Relaxed structures from a DFT study of these cases:
- the reaction Hf* + F* + Hacac(g) → Hf(acac)* + HF(g) at a top Hf atom (originally bonded to already come out onto the surface, 6.3 Å from its site, and has 6 F) on fluorinated monoclinic HfO2(-111), with 18.3 F per nm²
- the reaction Hf(acac)* + 3 F* → Hf vacancy + HfF3(acac)(g) at a top Hf atom (originally bonded to already come out onto the surface, 6.3 Å from its site, and has 6 F) on fluorinated monoclinic HfO2(-111), with 18.3 F per nm²
- the reaction Hf* + 4 F* → Hf vacancy + HfF4(g) at a top Hf atom (originally bonded to already come out onto the surface, 6.3 Å from its site, and has 6 F) on fluorinated monoclinic HfO2(-111), with 18.3 F per nm²
- the reaction Hf* + 4 F* + Hacac(g) → Hf vacancy + HfF3(acac)(g) + HF(g) at a top Hf atom (originally bonded to already come out onto the surface, 6.3 Å from its site, and has 6 F) on fluorinated monoclinic HfO2(-111), with 18.3 F per nm²
- the reaction Hf* + F* + Sn(acac)2(g) → Hf(acac)* + SnF(acac)(g) at a top Hf atom (originally bonded to already come out onto the surface, 6.3 Å from its site, and has 6 F) on fluorinated monoclinic HfO2(-111), with 18.3 F per nm²
- the reaction Hf* + 4 F* + Sn(acac)2(g) → Hf vacancy + HfF3(acac)(g) + SnF(acac)(g) at a top Hf atom (originally bonded to already come out onto the surface, 6.3 Å from its site, and has 6 F) on fluorinated monoclinic HfO2(-111), with 18.3 F per nm²
- a top Hf atom (originally bonded to already come out onto the surface, 6.3 Å from its site, and has 6 F) carrying 1 acac (the surface has 1 F fewer) on fluorinated monoclinic HfO2(-111), with 18.3 F per nm²

They can include metastable forms and reference structures, such as a clean host or a free molecule. Learned potentials proposed many of the starting structures, and made any amorphous part.

A slab (C5F47H7Hf36O50), relaxed in r2SCAN+rVV10 with the first 48 atoms held:
145
Lattice="11.8704 0 0 -4.9449 11.0328 0 0 0 30" pbc="T T F"
F 9.338 1.95 6.002
F 3.736 5.632 6
F -1.868 9.308 6
F 6.496 1.331 6.55
F 0.893 5.012 6.549
F 7.156 8.689 6.55
F 2.478 2.904 6.79
F 8.741 6.584 6.793
F 3.136 10.257 6.793
F -0.059 2.375 6.91
F 6.208 6.051 6.912
F 0.603 9.726 6.913
F 7.902 3.656 7.112
F 2.297 7.333 7.113
F -3.308 11.009 7.113
F 10.588 0.273 7.436
F 4.982 3.952 7.436
F -0.624 7.63 7.437
O 4.238 0.622 7.831
Hf 9.644 2.478 7.787
O -1.368 4.301 7.831
Hf 4.039 6.155 7.787
O 4.898 7.978 7.832
Hf -1.566 9.832 7.787
Hf 6.326 0.195 8.047
Hf 0.721 3.875 8.045
Hf 6.986 7.552 8.046
Hf 3.796 2.488 8.232
Hf -1.809 6.166 8.234
Hf 4.457 9.844 8.233
F 8.348 0.873 8.5
F 2.743 4.551 8.499
F -2.862 8.229 8.502
Hf 0.484 0.349 8.714
Hf 6.749 4.027 8.713
Hf 1.143 7.705 8.713
F 1.806 2.053 8.871
O 5.873 2.157 8.941
F 8.072 5.729 8.873
O 0.267 5.835 8.941
F 2.467 9.407 8.875
O 6.533 9.512 8.942
O -0.677 2.062 9.205
O 5.588 5.74 9.205
O -0.017 9.419 9.206
O 8.494 3.226 9.455
O 2.889 6.904 9.455
O -2.716 10.583 9.456
O 3.784 2.907 10.191
O -1.783 6.576 10.171
O 4.482 10.309 10.155
O 6.581 0.207 10.467
O 1.013 3.863 10.539
O 7.271 7.553 10.461
O 0.214 0.261 10.798
O 6.477 3.942 10.815
O 0.878 7.612 10.822
Hf 5.459 2 11.112
Hf -0.077 5.654 11.122
Hf 6.155 9.316 11.067
O 4.869 7.777 11.177
O 4.196 0.414 11.288
Hf -0.281 2.303 11.251
O -1.375 4.087 11.302
Hf 5.971 5.993 11.293
Hf 0.377 9.674 11.301
Hf 8.539 3.507 11.517
O 4.029 5.36 11.543
Hf 2.935 7.154 11.515
Hf -2.676 10.824 11.494
O 9.653 1.696 11.603
O -1.571 9.042 11.564
Hf 8.339 0.125 11.686
Hf -2.858 7.461 11.703
Hf 2.775 3.793 11.828
O 8.028 5.542 11.993
O 2.42 9.246 11.974
O 1.751 1.804 12.063
O 7.223 1.91 12.277
O -3.975 9.261 12.291
O 1.667 5.602 12.362
O -1.179 6.544 12.625
O 5.081 10.183 12.602
O 4.453 2.838 12.708
F -0.222 2.539 13.339
O 5.983 6.309 13.329
O 0.485 10.016 13.365
O 3.426 7.554 13.52
O 8.704 3.67 13.615
O -2.294 10.934 13.679
O -3.233 7.339 13.838
O 8.053 0.035 13.885
O 2.307 3.6 13.946
F 0.806 7.487 13.96
Hf 7.648 5.397 14.107
Hf 2.215 9.121 14.1
O 0.188 0.042 14.164
Hf 1.479 1.637 14.162
F -0.104 5.005 14.302
Hf 7.683 2.123 14.439
O 6.412 3.776 14.506
F 6.158 8.723 14.475
Hf -3.549 9.309 14.503
Hf 5.186 10.71 14.517
Hf -1.225 6.858 14.598
F 5.67 1.317 14.679
F 9.752 1.615 14.841
Hf 4.462 3.389 14.77
Hf 1.806 5.562 14.795
O 3.915 5.294 14.894
Hf 4.827 7.069 15.035
O -1.522 8.836 15.002
Hf -0.618 10.661 15.029
F 3.311 1.651 15.232
F 3.965 9.259 15.386
F 9.322 5.559 15.455
F 6.65 6.172 15.712
F 2.542 7.273 15.727
F 1.178 9.711 15.735
F 0.596 2.043 15.957
F 0.086 6.578 16.093
F -3.097 10.892 16.107
F 7.871 8.61 16.237
F 7.71 2.044 16.347
F 1.781 4.544 16.394
F 5.909 10.744 16.505
F 4.723 3.2 16.658
F 4.856 7.383 16.912
F -0.621 10.955 16.909
Hf 0.544 0.564 17.591
H 9.019 3.413 17.875
O 10.952 1.749 18.321
H 3.504 3.793 18.422
O 1.722 1.944 18.459
C -0.925 3.008 18.64
C 1.524 3.177 18.805
C 9.601 3.621 18.776
C 0.242 3.728 18.864
F -4.217 10.274 18.909
H 9.652 4.69 18.961
H 0.154 4.771 19.128
C 2.731 3.948 19.176
H 2.518 5.007 19.293
H 9.068 3.131 19.596
H 3.121 3.549 20.118

A slab (C5F47H7Hf36O50), relaxed in r2SCAN+rVV10 with the first 48 atoms held:
145
Lattice="11.8704 0 0 -4.9449 11.0328 0 0 0 30" pbc="T T F"
F 9.338 1.95 6.002
F 3.736 5.632 6
F -1.868 9.308 6
F 6.496 1.331 6.55
F 0.893 5.012 6.549
F 7.156 8.689 6.55
F 2.478 2.904 6.79
F 8.741 6.584 6.793
F 3.136 10.257 6.793
F -0.059 2.375 6.91
F 6.208 6.051 6.912
F 0.603 9.726 6.913
F 7.902 3.656 7.112
F 2.297 7.333 7.113
F -3.308 11.009 7.113
F 10.588 0.273 7.436
F 4.982 3.952 7.436
F -0.624 7.63 7.437
O 4.238 0.622 7.831
Hf 9.644 2.478 7.787
O -1.368 4.301 7.831
Hf 4.039 6.155 7.787
O 4.898 7.978 7.832
Hf -1.566 9.832 7.787
Hf 6.326 0.195 8.047
Hf 0.721 3.875 8.045
Hf 6.986 7.552 8.046
Hf 3.796 2.488 8.232
Hf -1.809 6.166 8.234
Hf 4.457 9.844 8.233
F 8.348 0.873 8.5
F 2.743 4.551 8.499
F -2.862 8.229 8.502
Hf 0.484 0.349 8.714
Hf 6.749 4.027 8.713
Hf 1.143 7.705 8.713
F 1.806 2.053 8.871
O 5.873 2.157 8.941
F 8.072 5.729 8.873
O 0.267 5.835 8.941
F 2.467 9.407 8.875
O 6.533 9.512 8.942
O -0.677 2.062 9.205
O 5.588 5.74 9.205
O -0.017 9.419 9.206
O 8.494 3.226 9.455
O 2.889 6.904 9.455
O -2.716 10.583 9.456
O 3.792 2.917 10.193
O -1.796 6.569 10.172
O 4.479 10.296 10.168
O 6.59 0.211 10.477
O 1 3.845 10.5
O 7.274 7.56 10.489
O 0.216 0.258 10.81
O 6.482 3.941 10.813
O 0.867 7.621 10.811
Hf 5.47 1.995 11.106
Hf -0.077 5.641 11.101
Hf 6.142 9.328 11.108
O 4.866 7.767 11.194
O 4.196 0.428 11.277
Hf -0.265 2.299 11.254
O -1.373 4.079 11.32
Hf 5.966 5.994 11.276
Hf 0.367 9.685 11.298
Hf 8.548 3.48 11.504
Hf 2.91 7.134 11.49
O -1.577 9.043 11.539
Hf -2.679 10.845 11.507
O 9.654 1.686 11.584
O 4.043 5.359 11.552
Hf 8.368 0.111 11.72
Hf -2.846 7.472 11.715
Hf 2.757 3.796 11.827
O 8.022 5.533 11.997
O 2.402 9.241 11.977
O 1.758 1.836 12.066
O 7.224 1.903 12.292
O 1.665 5.588 12.257
O -3.967 9.26 12.332
O -1.159 6.536 12.629
O 4.472 2.869 12.717
O 5.081 10.16 12.655
F -0.242 2.492 13.336
O 5.978 6.297 13.361
O 0.442 10.013 13.375
O 3.395 7.532 13.5
O 8.714 3.643 13.6
O -2.286 10.892 13.617
O 8.036 0.031 13.928
O -3.218 7.315 13.863
O 2.346 3.633 13.988
F 0.869 7.426 14.035
Hf 7.713 5.359 14.059
Hf 2.179 9.147 14.068
O 0.206 0.014 14.246
Hf 1.451 1.628 14.234
F -0.025 4.962 14.296
Hf 7.682 2.099 14.459
O 6.435 3.795 14.549
F 6.237 8.676 14.523
Hf -3.52 9.332 14.51
Hf -1.17 6.803 14.596
F 5.657 1.332 14.666
Hf 4.49 3.347 14.732
Hf 5.208 10.734 14.667
F 9.725 1.641 14.891
O 3.978 5.263 14.947
Hf 4.777 7.073 14.86
Hf 1.819 5.449 15.033
O -1.481 8.741 15.005
Hf -0.679 10.613 15.095
F 3.348 1.636 15.194
F 3.938 9.155 15.304
F 9.359 5.486 15.411
F 1.137 9.604 15.733
F 6.778 6.178 15.755
F 2.686 7.151 15.838
F 0.726 2.235 15.883
F -2.761 10.653 15.953
F 0.148 6.465 16.128
F 7.615 2.018 16.364
F 7.874 8.454 16.381
F 5.71 10.498 16.503
F 1.908 4.522 16.655
O 4.624 3.344 16.802
F 5.174 7.558 16.848
F 4.576 0.113 16.906
H 2.506 2.071 17.442
Hf 7.043 7.09 17.74
C 4.35 3.028 18.003
F 8.836 6.515 18.003
O 6.248 5.313 18.222
C 3.14 2.213 18.308
H 3.455 1.236 18.683
H 2.568 2.705 19.097
C 5.157 3.417 19.096
C 6.068 4.448 19.175
F 6.713 8.085 19.305
H 4.969 2.882 20.018
H 7.928 4.662 20.148
C 6.867 4.676 20.414
H 6.652 5.671 20.813
H 6.677 3.927 21.177

A slab (C5F47H7Hf36O50), relaxed in r2SCAN+rVV10 with the first 48 atoms held:
145
Lattice="11.8704 0 0 -4.9449 11.0328 0 0 0 30" pbc="T T F"
F 9.338 1.95 6.002
F 3.736 5.632 6
F -1.868 9.308 6
F 6.496 1.331 6.55
F 0.893 5.012 6.549
F 7.156 8.689 6.55
F 2.478 2.904 6.79
F 8.741 6.584 6.793
F 3.136 10.257 6.793
F -0.059 2.375 6.91
F 6.208 6.051 6.912
F 0.603 9.726 6.913
F 7.902 3.656 7.112
F 2.297 7.333 7.113
F -3.308 11.009 7.113
F 10.588 0.273 7.436
F 4.982 3.952 7.436
F -0.624 7.63 7.437
O 4.238 0.622 7.831
Hf 9.644 2.478 7.787
O -1.368 4.301 7.831
Hf 4.039 6.155 7.787
O 4.898 7.978 7.832
Hf -1.566 9.832 7.787
Hf 6.326 0.195 8.047
Hf 0.721 3.875 8.045
Hf 6.986 7.552 8.046
Hf 3.796 2.488 8.232
Hf -1.809 6.166 8.234
Hf 4.457 9.844 8.233
F 8.348 0.873 8.5
F 2.743 4.551 8.499
F -2.862 8.229 8.502
Hf 0.484 0.349 8.714
Hf 6.749 4.027 8.713
Hf 1.143 7.705 8.713
F 1.806 2.053 8.871
O 5.873 2.157 8.941
F 8.072 5.729 8.873
O 0.267 5.835 8.941
F 2.467 9.407 8.875
O 6.533 9.512 8.942
O -0.677 2.062 9.205
O 5.588 5.74 9.205
O -0.017 9.419 9.206
O 8.494 3.226 9.455
O 2.889 6.904 9.455
O -2.716 10.583 9.456
O 3.786 2.894 10.177
O -1.812 6.576 10.175
O 4.48 10.276 10.177
O 6.598 0.195 10.466
O 0.966 3.811 10.467
O 7.285 7.562 10.511
O 0.227 0.261 10.81
O 6.486 3.931 10.806
O 0.854 7.637 10.808
Hf 5.5 1.967 11.048
Hf -0.098 5.641 11.085
Hf 6.157 9.32 11.103
Hf -0.297 2.291 11.248
O 4.889 7.766 11.239
O 4.2 0.432 11.278
O -1.388 4.07 11.337
Hf 5.964 5.984 11.299
Hf 0.368 9.67 11.314
Hf 8.53 3.489 11.526
O 4.037 5.348 11.508
Hf 2.913 7.131 11.511
Hf -2.668 10.839 11.511
O 9.629 1.686 11.572
O -1.583 9.044 11.568
Hf 8.359 0.099 11.729
Hf -2.854 7.458 11.749
Hf 2.723 3.833 11.758
O 8 5.532 12.036
O 2.414 9.221 11.987
O 1.738 1.838 12.107
O 1.655 5.589 12.119
O 7.208 1.885 12.299
O -3.965 9.288 12.365
O 4.518 2.919 12.617
O -1.179 6.5 12.636
O 5.135 10.222 12.651
F -0.279 2.446 13.355
O 5.875 6.107 13.388
O 0.446 10.028 13.37
O 3.424 7.478 13.536
O 8.682 3.62 13.63
O -2.276 10.98 13.651
O 2.428 3.656 13.887
O -3.235 7.297 13.881
O 3.103 11.02 13.907
F 0.793 7.49 14.011
Hf 7.665 5.359 14.139
Hf 2.156 9.058 14.075
Hf 1.451 1.664 14.199
F 0.095 4.983 14.28
O 0.212 0.053 14.446
F 6.13 8.623 14.424
Hf 7.71 2.039 14.473
Hf 4.524 3.258 14.52
Hf -3.508 9.314 14.548
F 5.601 1.321 14.575
Hf -1.121 6.767 14.6
Hf 5.178 10.599 14.643
O 6.45 3.704 14.697
F 9.742 1.525 14.955
Hf 4.732 6.898 15.01
O -1.482 8.716 14.993
Hf -0.667 10.593 15.116
F 3.328 1.78 15.331
O 3.978 5.03 15.29
F 9.392 5.463 15.419
F 3.814 9.139 15.357
Hf 1.789 5.036 15.496
F 0.93 2.898 15.71
F 6.646 6.14 15.719
F 1.098 9.538 15.742
F 2.596 6.931 15.815
F -2.651 10.637 15.994
F 0.147 6.298 16.204
F 7.737 8.588 16.295
F 7.578 1.803 16.358
F 5.709 10.201 16.551
F 4.688 0.251 16.847
F 5.113 7.693 16.814
F 2.045 4.529 17.273
H 7.373 4.397 17.603
H 9.106 4.269 18.034
Hf 6.509 8.854 18.166
C 8.149 4.712 18.301
C 8.205 6.206 18.366
H -1.523 6.287 18.416
O 7.088 6.812 18.408
C -2.434 6.869 18.435
H -0.964 9.826 18.527
C -2.355 8.229 18.737
H -0.201 8.227 18.788
O -3.38 8.996 18.82
F 6.529 10.613 18.906
C -1.043 8.868 19.043
H 7.855 4.331 19.283
F 5.169 8.379 19.412
H -1.005 9.088 20.113
